Relaxed structures: amorphous SiO2/HfO2 with an oxide layer of 75% W and 25% Zr

Each slab has the added oxide between SiO2 below and HfO2 above. Learned potentials melted, quenched and relaxed it. DFT then relaxed only its middle, for up to 12 steps.

A slab (Hf24O118Si24W6Zr2), relaxed in r2SCAN:
174
Lattice="10.5 0 0 0 10.5 0 0 0 30" pbc="T T F"
O 9.397 2.346 5.002
O 0.727 4.237 5.035
O 8.346 4.826 5.009
Si 9.644 3.925 5.403
O 1.41 1.772 5.471
O 10.32 10.194 5.492
O 6.551 6.678 5.615
O 3.377 3.662 5.679
Si 10.37 1.303 5.788
Si 1.814 3.294 5.882
O 2.364 9.515 5.996
Si 7.235 5.285 6.125
O 4.699 8.564 6.221
O 6.019 4.172 6.27
Si 0.819 9.331 6.447
O 4.219 6.012 6.54
Si 5.361 7.169 6.607
Si 4.443 4.417 6.663
O 0.429 7.787 6.776
O 9.6 4.135 6.99
Si 3.451 9.07 7.125
O 9.992 1.498 7.369
O 1.483 3.366 7.48
O 7.773 5.666 7.635
O 0.869 9.965 7.947
O 2.749 7.837 7.962
Si 0.24 4.218 8.109
Si 1.226 7.245 8.124
O 5.928 7.349 8.135
O 4.053 10.207 8.127
O 4.112 3.984 8.187
O 0.948 5.666 8.22
Si 10.428 0.563 8.622
Si 6.809 6.136 8.835
O 5.135 1.987 9.241
Si 4.941 0.386 9.328
O 9.103 10.47 9.336
Si 5.008 3.592 9.449
O 6.193 4.716 9.369
O 6.509 10.429 9.416
O 10.021 3.814 9.483
O 0.855 7.612 9.69
O 0.801 1.296 9.81
Si 7.82 0.563 10.127
O 7.908 2.21 10.099
O 7.597 6.784 10.066
O 2.425 5.544 10.508
Si 8.993 3.314 10.643
O 4.194 10.442 10.699
Si 1.886 7.029 10.816
O 3.159 8.007 10.757
O 4.373 3.801 10.894
Si 0.89 1.985 11.302
O 1.935 3.189 11.418
O 8.341 4.594 11.358
Si 3.007 4.393 11.502
Si 7.979 6.162 11.509
Si 3.898 9.143 11.605
O 7.859 0.086 11.701
O 9.914 2.521 11.702
O 9.18 7.095 12.021
O 5.271 8.482 12.122
O 1.235 6.946 12.306
O 1.304 0.954 12.457
O 6.726 6.294 12.523
O 2.917 9.468 12.846
O 3.365 5.039 12.928
O 0.175 9.177 12.932
Si 10.389 7.572 12.959
O 5.591 0.678 13.165
Si 6.037 7.57 13.226
Si 1.484 10.088 13.232
W 7.117 10.486 13.421
O 7.222 8.613 13.705
O 8.137 1.08 14.38
O 10.079 7.137 14.468
O 5.1 7.171 14.466
Zr 3.404 5.934 14.695
O 1.587 10.299 14.862
O 1.56 4.785 14.97
O 2.315 7.53 15.312
O 6.458 10.304 15.537
O 8.181 5.773 15.635
O 5.591 2.352 15.681
O 8.047 2.97 15.949
O 3.846 4.682 16.149
W 9.209 7.149 16.166
W 1.935 9.139 16.25
W 7.187 1.429 16.3
O 3.798 9.105 16.523
W 1.632 4.034 16.579
O 7.911 8.278 16.556
O 0.284 8.419 16.607
Hf 5.757 8.725 16.691
O 10.448 3.531 16.778
O 2.647 2.551 16.952
Hf 4.668 3.113 17.241
Zr 8.572 4.357 17.277
O 5.509 6.789 17.302
O 8.481 0.788 17.463
O 9.634 6.164 17.615
O 6.332 4.448 17.73
O 1.859 10.307 17.667
O 1.759 5.291 17.829
O 6.119 1.666 17.873
O 5.979 9.522 18.381
W 5.684 5.817 18.819
O 8.521 3.372 18.936
O 4.067 4.673 18.998
O 4.045 2.095 19.164
O 0.575 2.18 19.238
O 0.928 7.394 19.262
Hf 9.366 0.817 19.443
Hf 2.213 0.912 19.398
O 7.163 6.686 19.378
O 4.215 7.102 19.444
Hf 2.412 6.155 19.59
Hf 5.658 0.615 19.654
O 7.533 1.28 20.032
O 8.966 9.384 19.999
O 3.7 10.144 20.05
O 0.774 10.301 20.233
O 6.032 4.434 20.44
Hf 7.717 3.27 20.805
Hf 4.105 3.363 20.811
O 2.165 4.591 20.803
Hf 0.355 8.424 20.785
Hf 0.458 3.359 20.948
Hf 7.557 8.157 20.859
Hf 4.309 8.474 20.982
O 6.069 9.605 20.995
O 9.351 4.428 21.119
O 9.5 1.857 21.327
O 2.41 2.03 21.264
O 5.574 2.013 21.334
O 2.382 7.479 21.328
O 9.302 7.284 21.424
O 5.815 7.156 21.463
O 0.583 3.156 23.001
O 4.089 3.153 22.999
O 7.589 3.154 23
O 0.581 8.408 23.013
O 4.088 8.404 23.011
O 7.59 8.406 23.012
O 0.59 0.628 23.2
O 4.09 0.626 23.197
O 7.591 0.626 23.2
O 0.591 5.881 23.207
O 4.091 5.879 23.203
O 7.593 5.88 23.204
Hf 2.34 1.742 23.482
Hf 5.842 1.741 23.482
Hf 9.34 1.744 23.485
Hf 2.341 6.994 23.496
Hf 5.843 6.993 23.496
Hf 9.34 6.997 23.5
Hf 0.591 4.405 24.588
Hf 4.091 4.404 24.585
Hf 7.592 4.403 24.587
Hf 0.589 9.661 24.595
Hf 4.091 9.659 24.591
Hf 7.591 9.659 24.594
O 2.342 0.307 25.013
O 5.839 0.306 25.014
O 9.341 0.308 25.016
O 2.34 3.111 24.953
O 5.84 3.11 24.954
O 9.339 3.111 24.96
O 2.344 5.551 25.019
O 5.841 5.55 25.018
O 9.342 5.552 25.02
O 2.338 8.365 24.966
O 5.84 8.364 24.968
O 9.338 8.365 24.974

A slab (Hf24O118Si24W6Zr2), relaxed in r2SCAN:
174
Lattice="10.5 0 0 0 10.5 0 0 0 30" pbc="T T F"
O 6.332 1.3 5.033
O 9.19 0.723 5.054
O 3.861 0.31 5.197
O 1.359 10.039 5.28
O 3.289 8.157 5.46
O 3.444 5.372 5.613
Si 7.74 1.018 5.808
Si 2.856 9.693 5.843
Si 10.483 0.13 5.925
Si 4.929 1.329 5.887
O 4.402 2.863 5.967
Si 3.821 6.833 6.239
O 5.456 6.79 6.256
O 7.414 4.981 6.526
O 1.947 3.514 6.612
Si 3.469 4.04 6.562
O 8.003 7.577 6.622
O 7.447 10.14 6.589
O 0.426 1.409 6.795
O 7.867 2.301 6.794
O 9.841 3.925 6.76
O 9.927 9.384 6.798
Si 6.879 6.454 6.951
Si 0.567 2.962 7.186
Si 8.284 3.799 7.222
Si 8.409 9.022 7.227
O 5.157 0.792 7.421
O 3.045 9.826 7.473
O 3.082 6.84 7.717
O 3.98 4.497 8.067
O 5.314 8.679 8.241
Si 4.472 10.071 8.246
O 6.716 6.516 8.57
O 0.556 2.949 8.805
O 8.104 3.951 8.814
O 8.279 9.181 8.819
Si 3.457 5.82 8.884
Si 5.704 7.528 9.332
O 2.14 5.494 9.723
O 4.457 6.652 9.844
O 4.324 10.44 9.816
O 2.106 1.114 9.967
Si 0.979 2.245 10.164
Si 7.578 3.962 10.309
Si 7.956 8.898 10.438
O 6.467 8.269 10.521
O 4.381 2.452 10.624
O 6.099 4.617 10.636
Si 3.556 1.053 10.718
O 7.081 2.524 10.919
O 10.163 1.796 10.971
O 1.693 3.324 11.121
O 8.777 4.63 11.148
Si 1.945 4.895 11.189
O 7.988 10.246 11.314
Si 5.612 3.197 11.374
O 8.844 7.855 11.4
O 0.655 5.607 11.85
O 3.244 5.071 12.103
O 3.331 0.69 12.285
Si 9.821 4.816 12.331
O 5.99 0.933 12.598
Si 10.1 1.887 12.61
Si 7.523 0.483 12.684
O 5.267 3.455 12.939
Si 8.41 7.382 12.915
O 8.583 1.625 13.047
O 10.259 3.465 13.078
O 0.642 0.818 13.172
O 6.864 7.52 13.185
O 9.203 5.966 13.32
O 1.513 8.286 13.437
Hf 2.167 10.1 13.632
W 3.62 4.758 13.924
O 4.725 6.218 13.912
Zr 4.818 1.586 14.058
O 7.538 10.086 14.059
O 3.258 2.952 14.179
O 9.198 8.155 14.206
O 4.237 9.713 14.2
O 2.074 5.522 14.429
Zr 5.379 8.06 14.538
Hf 0.593 6.979 14.618
O 6.478 2.364 15.132
Si 8.212 9.139 15.191
O 1.877 0.298 15.486
O 4.31 4.69 15.806
O 6.931 8.349 15.788
O 4.292 1.175 16.117
O 10.212 5.578 16.113
O 4.222 7.367 16.244
O 0.979 7.995 16.154
O 9.202 9.727 16.291
O 7.909 4.561 16.573
W 7.226 2.856 16.69
W 2.712 1.106 16.914
O 8.518 1.665 16.941
O 1.918 2.679 16.865
W 4.092 5.853 17.204
W 9.243 5.631 17.622
Hf 0.07 9.07 17.583
O 5.774 2.736 17.731
O 2.464 5.17 17.658
O 9.235 7.383 17.693
O 2.018 10.001 17.855
O 5.624 5.411 17.966
O 4.71 9.423 18.536
O 3.294 1.673 18.708
O 7.924 3.189 18.82
Hf 2.081 3.582 18.943
O 10.495 5.195 18.867
O 3.813 6.946 19.028
O 1.02 7.876 19.012
O 7.184 0.384 19.146
Hf 8.894 1.523 19.119
O 0.5 2.308 19.092
O 7.877 5.559 19.109
O 7.404 8.274 19.192
O 10.166 10.347 19.235
Hf 2.819 8.777 19.346
Hf 6.18 3.975 19.461
O 4.022 4.04 19.613
W 6.124 9.503 19.629
O 1.937 5.031 20.516
Hf 0.628 6.569 20.494
Hf 0.781 1.012 20.647
Hf 4.085 1.488 20.613
Hf 7.433 6.805 20.566
O 2.511 10.32 20.587
Hf 3.839 5.839 20.703
O 5.859 5.44 20.821
O 9.396 1.887 21.004
O 5.722 2.61 20.953
O 9.345 7.35 21.05
O 5.808 8.03 21.02
O 5.335 10.445 20.956
O 2.276 2.424 21.05
O 2.39 7.559 21.08
O 0.554 1.243 22.713
O 4.051 1.244 22.715
O 7.553 1.243 22.715
O 0.555 6.494 22.718
O 4.052 6.493 22.719
O 7.55 6.495 22.718
O 0.552 3.765 22.906
O 4.053 3.766 22.911
O 7.553 3.766 22.909
O 0.552 9.015 22.909
O 4.055 9.018 22.908
O 7.551 9.015 22.912
Hf 2.302 2.647 23.199
Hf 5.802 2.648 23.199
Hf 9.302 2.647 23.199
Hf 2.303 7.898 23.202
Hf 5.801 7.896 23.205
Hf 9.302 7.897 23.203
Hf 0.553 5.231 24.297
Hf 4.052 5.231 24.3
Hf 7.553 5.231 24.298
Hf 0.553 10.482 24.295
Hf 4.054 10.482 24.297
Hf 7.553 10.481 24.298
O 2.301 1.271 24.672
O 5.803 1.266 24.666
O 9.302 1.267 24.668
O 2.3 4.08 24.726
O 5.803 4.076 24.728
O 9.303 4.078 24.726
O 2.302 6.522 24.674
O 5.799 6.517 24.674
O 9.303 6.518 24.672
O 2.304 9.332 24.725
O 5.802 9.325 24.733
O 9.303 9.328 24.73

A slab (Hf24O118Si24W6Zr2), relaxed in r2SCAN:
174
Lattice="10.5 0 0 0 10.5 0 0 0 30" pbc="T T F"
O 3.067 4.83 5.086
O 5.625 4.54 5.206
O 4.667 7.1 5.154
O 2.52 8.545 5.282
O 5.421 1.825 5.467
O 1.335 2.779 5.496
O 0.708 10.421 5.539
Si 4.436 5.567 5.6
O 0.04 7.7 5.616
O 4.965 9.688 5.599
O 9.241 5.176 5.727
Si 4.02 8.399 5.891
O 3.071 0.876 5.987
O 7.597 3.036 5.965
Si 1.106 8.886 5.999
Si 1.522 1.25 6.102
Si 5.995 3.208 6.071
Si 2.011 4.146 6.128
Si 4.64 0.647 6.233
Si 10.241 6.297 6.394
O 1.077 5.396 6.582
Si 8.636 4.002 6.696
O 4.352 5.691 7.221
O 9.753 3.099 7.437
O 2.792 3.655 7.481
O 3.855 8.33 7.52
O 1.115 1.322 7.647
O 5.402 3.393 7.595
O 1.316 8.785 7.625
O 5.012 0.699 7.817
O 9.558 6.74 7.814
O 7.817 4.798 7.852
Si 4.153 4.334 8.08
Si 10.461 2.067 8.455
Si 2.661 8.774 8.543
Si 8.626 5.834 8.782
O 9.369 1.123 9.233
O 3.045 10.185 9.223
Si 4.417 0.553 9.308
O 0.803 2.891 9.586
O 4.14 4.78 9.601
O 7.707 6.779 9.705
O 2.383 7.692 9.718
O 9.559 4.954 9.754
O 4.103 2.01 9.957
O 5.402 10.324 10.396
Si 9.28 0.83 10.848
Si 4.482 5.21 11.117
Si 0.888 2.641 11.181
Si 2.048 7.13 11.198
O 8.889 9.793 11.22
Si 9.99 5.222 11.283
O 5.906 5.908 11.314
O 0.621 6.377 11.286
Si 7.357 6.567 11.273
O 0.278 1.161 11.409
Si 3.914 2.447 11.526
O 3.268 6.14 11.628
O 8.297 1.779 11.709
O 2.355 2.631 11.797
O 4.627 3.828 11.927
O 0.083 3.861 11.903
O 8.577 5.718 11.995
Si 5.29 10.426 12.026
O 7.248 7.946 12.058
O 1.96 8.342 12.267
O 4.594 1.318 12.447
Si 7.979 9.297 12.485
O 4.376 9.248 12.616
O 6.755 10.384 12.715
Si 2.995 8.884 13.376
Zr 8.413 1.71 13.736
O 8.618 3.632 13.906
O 8.714 9.33 13.89
O 10.263 1.022 14.085
O 2.348 10.119 14.185
O 6.185 6.259 14.302
O 3.374 7.665 14.376
O 2.197 2.244 14.799
O 8.981 6.904 14.789
Zr 7.953 5.155 14.865
W 1.281 0.849 15.13
O 3.74 5.194 15.066
O 7.036 1.768 15.197
W 4.746 6.742 15.245
W 9.143 8.498 15.718
O 0.192 9.289 15.696
O 5.441 8.36 15.818
O 6.525 4.157 15.855
O 1.142 4.715 15.972
O 10.281 2.301 16.158
O 7.862 9.601 16.366
W 6.114 2.533 16.655
O 8.973 4.721 16.652
O 5.348 0.837 16.804
O 1.641 0.615 16.891
Hf 3.078 4.683 16.887
W 0.009 3.82 17.013
O 4.505 3.265 17.108
O 4.656 6.279 17.094
O 9.191 7.531 17.318
Hf 5.998 9.562 17.32
O 2.004 6.54 17.522
O 1.845 3.241 17.798
O 7.214 2.602 18.096
O 4.534 8.889 18.551
O 10.063 2.772 18.719
O 6.834 7.91 18.661
Hf 1.545 1.419 18.773
O 0.017 5.244 18.79
O 7.101 0.014 18.868
O 10.243 0.234 18.955
O 3.359 5.162 19.028
O 6.844 5.489 19.038
Hf 8.555 6.733 19.067
O 3.292 0.778 19.174
Hf 8.541 1.366 19.227
Hf 5.109 6.796 19.212
W 1.658 6.496 19.251
O 0.303 7.708 19.517
O 2.847 7.642 19.955
O 5.177 2.914 20.269
Hf 3.647 9.665 20.282
O 1.635 2.819 20.446
Hf 10.311 3.982 20.438
Hf 3.474 3.81 20.539
Hf 6.759 4.069 20.463
O 8.579 8.154 20.497
Hf 6.812 9.266 20.47
Hf 10.279 9.428 20.489
O 8.447 2.853 20.602
O 8.769 5.407 20.834
O 5.283 8.014 20.795
O 1.61 10.263 20.843
O 8.631 0.177 20.949
O 1.541 5.385 20.874
O 5.079 5.377 20.933
O 5.257 0.109 20.988
O 3.398 4.215 22.574
O 6.898 4.216 22.572
O 10.401 4.217 22.572
O 3.398 9.466 22.572
O 6.9 9.466 22.569
O 10.4 9.467 22.57
O 3.4 1.493 22.766
O 6.899 1.493 22.765
O 10.401 1.494 22.765
O 3.4 6.742 22.769
O 6.901 6.743 22.765
O 10.401 6.744 22.766
Hf 1.649 0.38 23.055
Hf 5.149 0.38 23.054
Hf 8.65 0.381 23.054
Hf 1.649 5.63 23.057
Hf 5.15 5.629 23.057
Hf 8.65 5.63 23.056
Hf 3.4 2.965 24.156
Hf 6.9 2.965 24.155
Hf 10.401 2.965 24.155
Hf 3.401 8.216 24.156
Hf 6.901 8.216 24.153
Hf 10.4 8.217 24.155
O 1.647 4.26 24.532
O 5.149 4.261 24.531
O 8.65 4.259 24.528
O 1.648 9.511 24.529
O 5.151 9.511 24.528
O 8.648 9.51 24.526
O 1.651 1.818 24.58
O 5.15 1.82 24.579
O 8.649 1.818 24.578
O 1.65 7.069 24.581
O 5.151 7.071 24.579
O 8.65 7.069 24.58

A slab (Hf24O118Si24W6Zr2), relaxed in r2SCAN:
174
Lattice="10.5 0 0 0 10.5 0 0 0 30" pbc="T T F"
O 4.816 9.271 5.047
O 5.303 1.534 5.173
O 2.946 6.941 5.27
O 7.318 10.379 5.258
O 1.127 8.597 5.361
O 5.71 4.229 5.474
Si 5.718 0.02 5.621
O 1.994 0.681 5.691
O 0.053 6.23 5.837
O 5.503 6.865 5.755
Si 4.252 7.87 5.763
O 3.381 3.003 6.021
O 7.854 5.862 5.973
Si 1.434 7.113 5.956
O 9.991 10.393 5.964
O 0.699 2.908 6.131
Si 5.011 2.874 6.055
O 8.59 2.023 6.248
Si 1.025 9.971 6.19
Si 8.499 0.38 6.27
Si 6.28 5.552 6.262
Si 2.096 2.129 6.447
Si 9.253 5.872 6.805
Si 9.8 2.844 6.978
O 5.594 0.103 7.244
O 3.852 8.416 7.23
O 9.397 4.352 7.344
O 5.571 2.79 7.6
O 1.685 7.072 7.576
O 1.512 9.627 7.72
O 8.112 10.235 7.713
O 6.005 5.307 7.863
O 2.183 1.842 8.051
O 9.069 6.907 8.069
Si 2.499 8.381 8.111
O 10.091 1.973 8.314
Si 6.66 10.375 8.426
Si 5.738 3.947 8.739
O 6.816 8.735 8.936
Si 0.981 1.767 9.123
Si 8.136 7.747 9.199
O 7.078 3.426 9.545
O 2.895 8.387 9.633
O 6.569 0.875 9.699
O 4.479 4.199 9.766
O 9.28 8.607 9.985
O 0.61 0.527 10.108
O 1.464 2.904 10.158
O 7.616 6.616 10.276
Si 7.31 2.112 10.5
O 8.79 1.597 10.926
O 3.179 6.232 11.064
Si 2.595 7.751 11.085
Si 3.861 4.775 11.2
O 0.991 7.786 11.304
Si 10.175 0.88 11.422
Si 10.019 8.422 11.416
Si 1.977 2.469 11.651
O 2.984 1.222 11.902
O 6.624 2.618 11.897
Si 7.772 6.643 11.894
O 2.807 3.82 11.999
O 9.976 9.915 12.114
O 5.149 4.866 12.173
O 3.268 8.716 12.154
O 0.555 1.936 12.33
O 9.193 7.326 12.289
O 7.652 5.127 12.494
O 6.662 7.662 12.493
Si 6.444 4.05 12.663
Zr 3.464 10.345 13.262
O 5.393 9.848 13.439
Si 6.023 8.409 13.76
O 6.24 3.623 14.234
O 4.813 7.365 14.203
O 9.106 1.533 14.524
O 3.953 1.584 14.614
O 2.187 9.448 14.595
O 3.723 4.815 14.957
O 7.054 8.588 15.017
O 10.055 9.383 15.164
O 9.993 4.326 15.323
W 5.337 2.421 15.35
O 6.493 1.096 15.585
W 4.13 6.367 15.564
Zr 8.285 10.407 15.591
W 1.064 8.595 15.773
W 9.741 2.484 15.956
O 2.648 7.262 16.021
O 0.155 6.963 16.133
O 0.872 2.089 16.242
O 8.152 6.357 16.483
O 5.561 6.171 16.629
O 5.005 3.108 16.905
W 9.927 5.382 16.895
O 8.911 1.147 16.994
W 6.979 7.682 17.017
O 8.792 3.703 17.217
O 5.387 8.63 17.228
O 8.219 9.077 17.217
O 1.333 9.364 17.28
O 0.99 4.756 17.508
O 9.439 5.515 18.732
O 7.126 7.411 18.765
O 6.694 2.425 19.019
O 3.264 2.512 19.01
O 3.12 7.822 19.044
O 6.647 4.934 19.147
O 3.358 5.03 19.083
O 10.269 7.899 19.093
O 3.224 10.313 19.086
O 10.284 2.871 19.217
Hf 4.811 9.076 19.25
O 6.715 10.047 19.237
O 10.227 10.406 19.221
Hf 1.671 3.703 19.307
Hf 8.336 3.667 19.336
Hf 4.998 3.664 19.377
Hf 1.469 9.035 19.479
Hf 8.611 9.125 19.453
Hf 3.242 6.416 20.533
O 5.101 7.513 20.538
Hf 6.708 1.081 20.595
Hf 3.249 1.156 20.614
Hf 10.256 1.316 20.645
Hf 6.755 6.291 20.631
Hf 10.166 6.471 20.581
O 8.429 2.269 20.833
O 1.356 5.036 20.826
O 1.563 2.319 20.869
O 4.987 2.291 20.873
O 1.457 7.535 20.903
O 8.433 7.589 20.854
O 8.511 4.992 21.036
O 4.918 10.243 21.037
O 4.98 5 21.073
O 1.518 10.289 21.081
O 8.487 10.297 21.094
O 3.224 0.914 22.716
O 6.72 0.91 22.717
O 10.224 0.909 22.722
O 3.226 6.163 22.724
O 6.721 6.16 22.727
O 10.221 6.159 22.726
O 3.218 3.637 22.918
O 6.72 3.636 22.918
O 10.224 3.633 22.917
O 3.22 8.888 22.921
O 6.722 8.883 22.916
O 10.221 8.884 22.913
Hf 1.471 4.748 23.211
Hf 4.97 4.75 23.211
Hf 8.473 4.749 23.209
Hf 1.47 10 23.203
Hf 4.972 9.998 23.204
Hf 8.471 9.999 23.203
Hf 3.221 2.161 24.303
Hf 6.719 2.162 24.301
Hf 10.222 2.163 24.304
Hf 3.221 7.413 24.308
Hf 6.722 7.411 24.308
Hf 10.222 7.416 24.305
O 1.479 0.867 24.676
O 4.973 0.867 24.675
O 8.464 0.871 24.673
O 1.469 3.308 24.736
O 4.967 3.308 24.732
O 8.473 3.31 24.729
O 1.477 6.12 24.68
O 4.971 6.117 24.686
O 8.473 6.119 24.682
O 1.467 8.561 24.73
O 4.972 8.557 24.729
O 8.472 8.561 24.729

A slab (Hf24O118Si24W6Zr2), relaxed in r2SCAN:
174
Lattice="10.5 0 0 0 10.5 0 0 0 30" pbc="T T F"
O 3.835 1.949 5.089
O 5.42 7.312 5.088
O 7.179 9.641 5.249
O 4.566 9.791 5.171
O 4.214 4.76 5.336
O 2.009 0.063 5.522
O 2.869 7.014 5.626
O 0.617 8.298 5.579
O 9.753 10.49 5.581
Si 3.579 0.453 5.732
O 0.619 5.64 5.715
Si 5.799 8.831 5.654
Si 4.319 6.324 5.831
O 7.817 1.751 5.938
Si 3.627 3.347 5.935
Si 8.202 0.136 6.061
O 2.006 3.444 6.112
Si 0.658 9.84 6.077
O 9.778 3.491 6.223
Si 1.352 7.005 6.175
Si 0.667 4.243 6.545
Si 8.435 2.931 6.923
O 5.976 8.555 7.247
O 3.978 0.544 7.31
O 4.425 3.103 7.33
O 7.401 4.099 7.446
O 4.625 6.351 7.434
O 0.725 9.852 7.686
O 8.092 10.269 7.655
O 1.272 7.04 7.808
O 0.771 4.534 8.143
Si 4.677 1.736 8.169
O 8.822 2.155 8.29
Si 5.634 7.336 8.26
O 6.238 1.427 8.493
Si 7.788 0.97 8.704
O 6.863 6.361 8.709
Si 6.815 4.676 8.899
Si 1.221 5.872 8.958
Si 0.873 9.492 9.246
O 5.224 4.635 9.321
O 2.734 5.58 9.453
O 10.073 8.537 9.491
O 2.389 8.85 9.48
O 3.918 1.799 9.576
O 4.685 7.469 9.664
Si 4.199 5.624 10.033
O 7.442 3.729 10.072
O 0.344 6.284 10.245
O 7.991 0.981 10.291
O 0.792 0.139 10.398
Si 3.629 8.669 10.494
O 4.479 10.013 10.726
Si 10.037 7.609 10.84
Si 4.457 1.169 10.979
Si 7.364 2.345 11.022
O 5.859 1.88 11.307
O 8.632 7.189 11.461
O 4.297 5.536 11.6
O 3.19 7.818 11.765
O 0.29 8.585 11.917
O 0.193 3.259 12.029
Si 0.553 10.198 11.989
O 3.501 1.618 12.139
O 8.164 2.593 12.374
O 9.911 0.673 12.595
O 1.922 5.546 12.616
Si 3.31 6.4 12.604
O 6.745 8.755 12.781
Si 9.674 2.252 12.859
O 1.849 10.393 12.905
W 7.747 7.438 13.2
O 6.588 6.055 13.283
W 0.598 4.5 13.443
O 9.771 5.556 13.357
Si 2.731 1.14 13.483
O 2 2.453 14.031
O 3.86 6.586 14.049
O 9.109 8.177 14.234
O 10.007 2.903 14.314
O 3.831 0.471 14.506
O 1.137 4.643 15.192
Hf 5.44 6.345 15.234
O 7.2 7.3 15.223
O 1.631 0.536 15.879
Hf 1.081 2.542 15.998
O 5.638 4.557 16.021
O 9.769 6.246 16.143
W 8.661 8.165 16.235
O 7.894 9.791 16.242
W 3.653 0.64 16.373
O 3.252 2.347 16.556
O 10.345 8.763 16.567
O 7.33 2.49 16.66
O 4.786 7.387 16.698
O 5.367 0.64 16.773
O 10.011 1.668 16.761
O 2.107 6.845 16.966
W 0.704 5.758 17.092
Hf 0.37 0.009 17.46
W 6.414 3.78 17.501
O 1.167 4.007 17.616
O 3.118 9.798 17.633
Zr 7.494 0.679 17.759
O 7.999 7.565 17.794
O 7.343 5.109 18.184
Hf 3.635 7.666 18.302
O 4.922 3.433 18.426
O 1.691 1.446 18.493
O 9.147 10.477 18.649
O 0.06 6.234 18.656
O 6.456 9.964 18.89
O 7.092 2.513 19.215
O 0.864 9.487 19.173
O 5.184 6.572 19.274
O 9.999 3.016 19.615
O 2.683 6.488 19.618
Hf 7.299 6.721 19.682
Hf 2.469 0.03 19.78
Hf 1.416 3.026 19.87
O 4.15 1.055 19.994
O 3.79 8.948 19.978
O 8.829 7.956 20.279
Hf 5.177 2.751 20.399
O 3.374 3.855 20.451
O 8.527 5.389 20.533
Hf 9.826 9.629 20.537
Hf 5.507 9.873 20.569
Hf 10.318 6.343 20.679
Zr 8.53 2.693 20.786
Hf 4.087 5.74 20.754
O 1.384 1.24 21.027
O 8.926 0.877 21.072
O 5.92 4.596 21.055
O 0.921 4.682 21.103
O 6.312 8.07 21.089
O 6.294 1.2 21.214
O 0.724 8.11 21.206
O 10.137 2.842 22.747
O 4.883 2.858 22.746
O 4.886 6.348 22.746
O 10.141 6.346 22.748
O 4.884 9.846 22.739
O 10.134 9.851 22.742
O 2.161 2.852 22.945
O 7.411 2.852 22.941
O 2.164 6.349 22.942
O 7.416 6.346 22.935
O 7.408 9.848 22.945
O 2.161 9.851 22.934
Hf 1.046 1.1 23.228
Hf 6.298 1.1 23.227
Hf 1.048 4.601 23.233
Hf 6.295 4.601 23.231
Hf 1.048 8.101 23.226
Hf 6.297 8.095 23.227
Hf 8.882 2.847 24.329
Hf 3.632 2.852 24.332
Hf 8.881 6.346 24.329
Hf 3.633 6.351 24.331
Hf 3.632 9.85 24.322
Hf 8.884 9.847 24.327
O 4.924 1.102 24.694
O 10.175 1.095 24.701
O 4.926 4.603 24.706
O 10.175 4.596 24.703
O 4.926 8.101 24.698
O 10.175 8.102 24.695
O 2.485 1.099 24.753
O 7.735 1.101 24.755
O 2.484 4.604 24.763
O 7.734 4.601 24.757
O 2.485 8.104 24.753
O 7.735 8.093 24.755
